Relaxed surfaces of SrBaAu2As2 (Pnnm)

Miller indices refer to the conventional cell with roughly a = 8.8 Å, b = 7.8 Å, c = 4.5 Å. A slab's termination, or an adsorbate's site, needn't be the most stable one. Unless it was free, the lattice is the bulk crystal's, which may come from another functional.

A (211) slab (16 As, 16 Au, 8 Ba and 8 Sr atoms), relaxed in r2SCAN+rVV10:
48
Lattice="9.0363 0 0 4.4909 11.7285 0 0 0 25.5787" pbc="T T F"
As 8.998 11.683 7.942
Ba 6.758 2.388 8.128
As 9.062 0.131 8.151
Au 11.201 5.726 8.161
Au 6.669 5.783 8.264
Sr 2.289 2.311 8.416
Ba 4.469 8.471 8.438
As 4.419 4.901 8.529
Sr 9.016 8.511 8.686
As 8.947 5.264 8.918
Au 6.762 10.893 8.874
Au 11.263 10.929 8.885
Au 9.015 3.329 10.728
Au 4.53 3.384 10.688
As 6.745 9.081 10.858
As 11.302 9.185 10.94
Sr 4.483 11.703 11.313
Ba 9.016 11.702 11.308
Ba 2.254 5.826 11.437
Sr 6.786 5.837 11.481
As 2.257 2.5 11.671
As 6.752 2.575 11.714
Au 4.507 8.296 11.855
Au 9.026 8.31 11.882
Au 2.256 0.818 13.697
Au 6.775 0.832 13.724
As 4.53 6.554 13.865
As 9.025 6.629 13.907
Sr 4.496 3.291 14.098
Ba 9.028 3.302 14.142
Ba 6.756 9.155 14.271
Sr 11.29 9.153 14.265
As 4.471 11.672 14.639
As 4.537 0.047 14.72
Au 6.751 5.744 14.89
Au 2.267 5.799 14.851
As 2.335 3.865 16.66
Au 4.51 9.928 16.693
Au 9.011 9.964 16.705
Sr 2.266 0.617 16.893
As 6.862 4.227 17.05
Ba 6.813 0.657 17.141
Sr 8.992 6.817 17.163
Au 4.613 3.345 17.315
Au 9.117 3.402 17.417
As 11.256 8.997 17.428
Ba 4.524 6.74 17.451
As 6.774 9.174 17.637

A (201) slab (16 As, 16 Au, 8 Ba and 8 Sr atoms), relaxed in r2SCAN+rVV10:
48
Lattice="7.8335 0 0 0 12.5589 0 0 0 26.87" pbc="T T F"
As 2.549 11.03 7.8
Ba 3.824 1.478 7.861
As 5.199 4.951 7.966
Sr 4.018 7.827 8.155
Au 4.996 10.775 8.255
Au 2.815 4.495 8.377
As 1.109 2.941 9.345
Au 6.359 3.151 9.398
Ba 0.033 6.221 9.373
Au 1.433 9.391 9.391
Sr 0.051 12.44 9.544
As 6.684 9.424 9.553
As 5.176 1.509 11.04
Au 2.589 1.563 11.012
As 2.636 7.75 11.059
Au 5.266 7.811 11.088
Sr 4.033 4.668 11.2
Ba 3.859 10.925 11.174
Ba 7.822 3.038 12.595
Au 1.343 6.16 12.609
Sr 0.019 9.325 12.649
As 1.275 12.446 12.605
Au 6.498 12.441 12.599
As 6.588 6.238 12.68
Sr 3.936 1.435 14.221
As 2.671 4.522 14.19
Au 5.259 4.6 14.261
Ba 3.906 7.723 14.276
Au 2.581 10.878 14.271
As 5.191 10.873 14.265
Sr 0.116 6.092 15.67
Ba 7.776 12.394 15.696
Au 1.349 2.949 15.782
As 6.553 3.01 15.811
As 1.26 9.252 15.83
Au 6.506 9.198 15.858
As 2.768 1.336 17.317
Sr 3.968 10.879 17.326
Au 5.35 1.369 17.479
Ba 3.95 4.539 17.497
Au 2.442 7.609 17.472
As 5.026 7.819 17.525
Au 6.731 6.265 18.493
Au 1.079 12.544 18.615
Sr 0.102 2.933 18.715
As 1.282 5.81 18.904
Ba 7.741 9.282 19.009
As 6.466 12.289 19.07

A (110) slab (8 As, 8 Au, 4 Ba and 4 Sr atoms), relaxed in r2SCAN+rVV10 with the first 12 atoms held:
24
Lattice="4.5045 0 0 0 11.7443 0 0 0 25.5655" pbc="T T F"
As 0 3.093 10.898
Au 2.252 9.015 10.883
Sr 2.252 0.647 11.356
Sr 0 6.519 11.356
Au 2.252 4.024 11.829
As 0 9.946 11.814
As 2.252 5.794 13.736
Au 0 11.646 13.784
Ba 0 3.26 14.274
Ba 2.252 9.132 14.274
As 2.252 0.725 14.812
Au 0 6.617 14.764
As 2.252 0.492 8.131
Au 0 6.528 8.259
Ba 0 9.92 8.304
Ba 2.252 3.823 8.472
Au 0 1.372 8.928
As 2.252 7.271 8.862
Au 2.252 2.487 16.818
As 0 8.36 16.853
Sr 0 0.074 17.029
Sr 2.252 5.639 17.181
Au 2.252 8.954 17.537
As 0 3.361 17.635

A (101) slab (12 As, 12 Au, 6 Ba and 6 Sr atoms), relaxed in r2SCAN+rVV10:
36
Lattice="7.8335 0 0 0 9.8415 0 0 0 27.8149" pbc="T T F"
Sr 7.652 9.687 8.245
As 5.331 1.859 8.738
As 6.551 6.964 8.85
Au 2.908 1.677 9.218
Au 1.116 6.782 9.405
Ba 7.783 3.829 9.743
Ba 3.929 8.595 9.8
As 1.187 0.869 10.874
Au 6.328 0.886 10.918
As 2.785 5.661 10.873
Au 5.376 5.829 10.871
Sr 3.983 2.9 11.941
Sr 7.729 7.795 12.047
Au 1.321 4.836 12.83
Au 2.593 9.728 12.801
As 6.583 4.795 12.926
As 5.179 9.736 12.968
Ba 0.014 1.852 13.909
Ba 3.931 6.725 13.906
As 1.263 8.683 14.847
As 2.666 3.782 14.889
Au 5.238 3.741 14.985
Au 6.51 8.691 15.014
Sr 3.812 0.782 15.768
Sr 0.066 5.677 15.874
Au 1.459 2.748 16.944
As 6.702 2.916 16.942
Au 2.411 7.691 16.897
As 5.103 7.708 16.941
Ba 0.013 9.824 18.015
Ba 3.866 4.748 18.072
Au 5.033 1.795 18.41
Au 6.825 6.9 18.597
As 2.634 1.613 18.965
As 1.414 6.718 19.077
Sr 3.735 8.732 19.57
